Relaxed surfaces of Ba2Ni2Si (R-3m)

Miller indices refer to the conventional cell with roughly a = 4.1 Å, c = 28.9 Å. A slab's termination, or an adsorbate's site, needn't be the most stable one. Unless it was free, the lattice is the bulk crystal's, which may come from another functional.

A (0001) slab (Ba2Ni2Si, net moment 0.8 μB), relaxed in RPBE:
5
Lattice="4.0537 0 0 -2.0268 3.5106 0 0 0 21.0821" pbc="T T F"
Ba 0 0 7.887
Ni 0 2.34 10.085
Si 2.027 1.17 10.541
Ni 0 0 10.997
Ba 0 2.34 13.196

A (0001) slab with H added as an adsorbate (Ba6HNi6Si3, net moment 1.6 μB), relaxed in RPBE with the first 9 atoms held:
16
Lattice="0 7.0212 0 -6.0805 3.5106 0 0 0 21.0821" pbc="T T F"
Ba 0 0 6.637
Ba -2.027 3.511 6.637
Ba -4.054 7.021 6.637
Ni -4.054 2.34 8.835
Ni 0 2.34 8.835
Ni -2.027 5.851 8.835
Si -2.027 1.17 9.291
Si -4.054 4.681 9.291
Si 0 4.681 9.291
Ni 0 0 9.685
Ni -2.027 3.511 9.746
Ni -4.054 7.021 9.746
Ba 0 2.244 11.961
Ba -4.137 2.388 11.961
Ba -1.944 5.899 11.961
H 0 0 13.301

A (0001) slab with H added as an adsorbate (Ba6HNi6Si3, net moment 1.6 μB), relaxed in RPBE with the first 9 atoms held:
16
Lattice="0 7.0212 0 -6.0805 3.5106 0 0 0 21.0821" pbc="T T F"
Ba 0 0 6.637
Ba -2.027 3.511 6.637
Ba -4.054 7.021 6.637
Ni -4.054 2.34 8.835
Ni 0 2.34 8.835
Ni -2.027 5.851 8.835
Si -2.027 1.17 9.291
Si -4.054 4.681 9.291
Si 0 4.681 9.291
Ni -0.001 0 9.731
Ni -2.027 3.51 9.731
Ni -4.053 7.022 9.731
Ba -3.989 2.303 11.958
Ba -0.065 2.303 11.958
Ba -2.027 5.926 11.958
H -2.027 1.17 13.287

A (0001) slab with CO added as an adsorbate (Ba6CNi6OSi3, net moment 0.9 μB), relaxed in RPBE with the first 9 atoms held:
17
Lattice="0 7.0212 0 -6.0805 3.5106 0 0 0 21.0821" pbc="T T F"
Ba 0 0 6.637
Ba -2.027 3.511 6.637
Ba -4.054 7.021 6.637
Ni -4.054 2.34 8.835
Ni 0 2.34 8.835
Ni -2.027 5.851 8.835
Si -2.027 1.17 9.291
Si -4.054 4.681 9.291
Si 0 4.681 9.291
Ni -0.002 0.001 9.71
Ni -2.025 3.511 9.705
Ni -4.053 7.02 9.705
Ba -0.016 2.315 11.941
Ba -2.012 5.878 11.941
Ba -3.983 2.301 12.002
C -2.087 1.206 13.7
O -1.093 0.632 14.144

A (0001) slab with CO added as an adsorbate (Ba6CNi6OSi3, net moment 2.6 μB), relaxed in RPBE with the first 9 atoms held:
17
Lattice="0 7.0212 0 -6.0805 3.5106 0 0 0 21.0821" pbc="T T F"
Ba 0 0 6.637
Ba -2.027 3.511 6.637
Ba -4.054 7.021 6.637
Ni -4.054 2.34 8.835
Ni 0 2.34 8.835
Ni -2.027 5.851 8.835
Si -2.027 1.17 9.291
Si -4.054 4.681 9.291
Si 0 4.681 9.291
Ni -6.078 3.512 9.709
Ni -2.026 3.512 9.735
Ni -4.052 7.021 9.735
Ba -4.055 2.379 11.941
Ba -6.048 5.831 11.941
Ba -1.983 5.877 12.003
C -0.094 6.967 13.686
O -5.175 4.034 14.114

A (0001) slab with CO added as an adsorbate (Ba6CNi6OSi3, net moment 2.2 μB), relaxed in RPBE with the first 9 atoms held:
17
Lattice="0 7.0212 0 -6.0805 3.5106 0 0 0 21.0821" pbc="T T F"
Ba 0 0 6.637
Ba -2.027 3.511 6.637
Ba -4.054 7.021 6.637
Ni -4.054 2.34 8.835
Ni 0 2.34 8.835
Ni -2.027 5.851 8.835
Si -2.027 1.17 9.291
Si -4.054 4.681 9.291
Si 0 4.681 9.291
Ni 0 0 9.732
Ni -2.027 3.511 9.768
Ni -4.054 7.021 9.768
Ba 0 2.286 11.946
Ba -4.101 2.368 11.946
Ba -1.979 5.878 11.946
C 0 0 14.08
O 0 0 15.26
